Relaxed crystal structures

Zr8In4N5 (P3m1), no spin, relaxed in r2SCAN:
{"group": "P3m1", "cell": {"a": 6.635, "c": 15.136}, "sites": [["Zr", "1b", "1/3", "2/3", 0.0839], ["Zr", "3d", 0.83, 0.17, 0.0855], ["Zr", "1b", "1/3", "2/3", 0.4247], ["Zr", "3d", 0.8329, 0.1671, 0.4264], ["Zr", "1c", "2/3", "1/3", 0.5898], ["Zr", "3d", 0.1616, 0.8384, 0.592], ["Zr", "1c", "2/3", "1/3", 0.9194], ["Zr", "3d", 0.1661, 0.8339, 0.921], ["In", "1c", "2/3", "1/3", 0.2805], ["In", "3d", 0.166, 0.834, 0.2571], ["In", "1b", "1/3", "2/3", 0.7569], ["In", "3d", 0.8293, 0.1707, 0.7571], ["N", "1a", 0, 0, 0.0013], ["N", "3d", 0.5002, 0.4998, 0.0028], ["N", "1a", 0, 0, 0.4921], ["N", "3d", 0.4982, 0.5018, 0.5075], ["N", "1c", "2/3", "1/3", 0.1465], ["N", "1a", 0, 0, 0.6609]]}

Zr16In8CN7 (P-3m1), no spin, relaxed in r2SCAN:
{"group": "P-3m1", "cell": {"a": 6.605, "c": 14.889}, "sites": [["Zr", "2d", "1/3", "2/3", 0.0828], ["Zr", "6i", 0.8328, 0.1672, 0.0838], ["Zr", "2d", "1/3", "2/3", 0.4163], ["Zr", "6i", 0.8334, 0.1666, 0.4161], ["In", "2d", "1/3", "2/3", 0.7491], ["In", "6i", 0.8329, 0.1671, 0.75], ["C", "1a", 0, 0, 0], ["N", "3e", 0.5, 0, 0], ["N", "1b", 0, 0, 0.5], ["N", "3f", 0.5, 0, 0.5]]}

Zr16In8N7F (P-3m1), no spin, relaxed in r2SCAN:
{"group": "P-3m1", "cell": {"a": 6.583, "c": 15.022}, "sites": [["Zr", "2d", "1/3", "2/3", 0.0831], ["Zr", "6i", 0.8219, 0.1781, 0.089], ["Zr", "2d", "1/3", "2/3", 0.4175], ["Zr", "6i", 0.8336, 0.1664, 0.4167], ["In", "2d", "1/3", "2/3", 0.7452], ["In", "6i", 0.8332, 0.1668, 0.749], ["F", "1a", 0, 0, 0], ["N", "3e", 0.5, 0, 0], ["N", "1b", 0, 0, 0.5], ["N", "3f", 0.5, 0, 0.5]]}

Zr16In8CN8 (P3m1), no spin, relaxed in r2SCAN:
{"group": "P3m1", "cell": {"a": 6.615, "c": 15.139}, "sites": [["Zr", "1b", "1/3", "2/3", 0.082], ["Zr", "3d", 0.83, 0.17, 0.085], ["Zr", "1b", "1/3", "2/3", 0.423], ["Zr", "3d", 0.8361, 0.1639, 0.4265], ["Zr", "1c", "2/3", "1/3", 0.5906], ["Zr", "3d", 0.1674, 0.8326, 0.5911], ["Zr", "1c", "2/3", "1/3", 0.9167], ["Zr", "3d", 0.167, 0.833, 0.9186], ["In", "1c", "2/3", "1/3", 0.2816], ["In", "3d", 0.166, 0.834, 0.2568], ["In", "1b", "1/3", "2/3", 0.7545], ["In", "3d", 0.8336, 0.1664, 0.7543], ["C", "1a", 0, 0, -0.0017], ["N", "3d", 0.5004, 0.4996, 0], ["N", "1a", 0, 0, 0.5104], ["N", "3d", 0.4998, 0.5002, 0.5081], ["N", "1c", "2/3", "1/3", 0.1471]]}

Zr2InN (P63/mmc), relaxed in LDA:
{"group": "P6_3/mmc", "cell": {"a": 3.239, "c": 14.667}, "sites": [["Zr", "4f", "1/3", "2/3", 0.584], ["In", "2c", "1/3", "2/3", 0.25], ["N", "2a", 0, 0, 0]]}
